Relaxed point defects in ZrTiN (Pmmn)

Each is one defect in a periodic cell, named by the atoms that it adds and removes. Nearby atoms may have rearranged, and its site needn't be the most stable one. Unless it was free, the lattice is the bulk crystal's, which may come from another functional.

One interstitial N atom (N25Ti24Zr24), relaxed in r2SCAN with the lattice free:
73
Lattice="0 -8.2435 -6.5981 0 -8.2435 6.5982 -9.5514 0 6.5982" pbc="T T T"
N -0.782 -7.243 -4.081
Ti -0.793 -9.308 -3.916
Ti -2.368 -7.204 -2.697
N -2.379 -9.273 -2.535
Zr -0.79 -9.246 -0.951
Zr -0.783 -5.159 -0.994
Zr -0.736 -13.403 -0.853
Zr -3.965 -9.281 -0.94
Zr -3.977 -5.159 -0.932
Zr -2.401 -15.529 0.929
Zr -5.563 -11.363 0.941
Zr -2.401 -11.276 0.929
Zr -5.529 -7.286 0.929
Zr -2.366 -7.199 0.941
Zr -2.366 -3.119 0.941
Zr -8.74 -7.346 0.958
N -3.971 -15.463 2.535
Ti -0.691 -13.403 2.508
N -7.151 -11.355 2.548
N -3.971 -11.343 2.535
N -0.782 -11.319 2.517
N -7.148 -7.243 2.517
N -3.958 -7.219 2.535
N -0.779 -7.207 2.548
Ti -7.239 -5.159 2.508
N -7.148 -3.075 2.517
N -3.958 -3.099 2.535
N -0.779 -3.111 2.548
Ti -7.148 -13.403 2.712
Ti -3.967 -13.403 2.678
Ti -7.137 -9.308 2.682
Ti -3.965 -9.281 2.679
Ti -0.793 -9.254 2.682
Ti -3.962 -5.159 2.678
Ti -0.781 -5.159 2.712
Ti -3.965 -1.037 2.679
Ti -5.554 -15.459 3.938
Ti -2.368 -11.358 3.901
Ti -8.74 -11.338 3.938
Ti -5.554 -11.347 3.938
Ti -8.74 -7.229 3.919
Ti -5.562 -7.204 3.901
Ti -2.375 -7.215 3.938
Ti -8.74 -3.09 3.919
Ti -5.562 -3.114 3.901
Ti -2.375 -3.103 3.938
N -2.371 -13.403 4.03
N -8.74 -5.159 3.982
N -5.558 -5.159 4.03
N -8.74 -13.403 4.105
N -5.571 -13.403 4.098
N -8.74 -9.281 4.064
N -5.551 -9.273 4.064
N -2.379 -9.289 4.064
N -2.359 -5.159 4.098
N -5.551 -1.046 4.064
Zr -0.79 -9.316 5.647
Zr -7.14 -9.246 5.647
Zr -7.147 -5.159 5.604
Zr -7.14 -1.073 5.647
Zr -7.194 -13.403 5.745
Zr -3.965 -9.281 5.658
Zr -3.953 -5.159 5.666
N -8.74 -13.403 7.464
Zr -5.529 -11.276 7.527
Zr -8.74 -7.195 7.535
Zr -5.563 -7.199 7.539
Zr -8.74 -3.123 7.535
Zr -8.74 -11.216 7.556
N -7.151 -7.207 9.147
Ti -7.137 -9.254 9.28
Ti -8.74 -7.224 10.536
N -8.74 -9.281 10.662
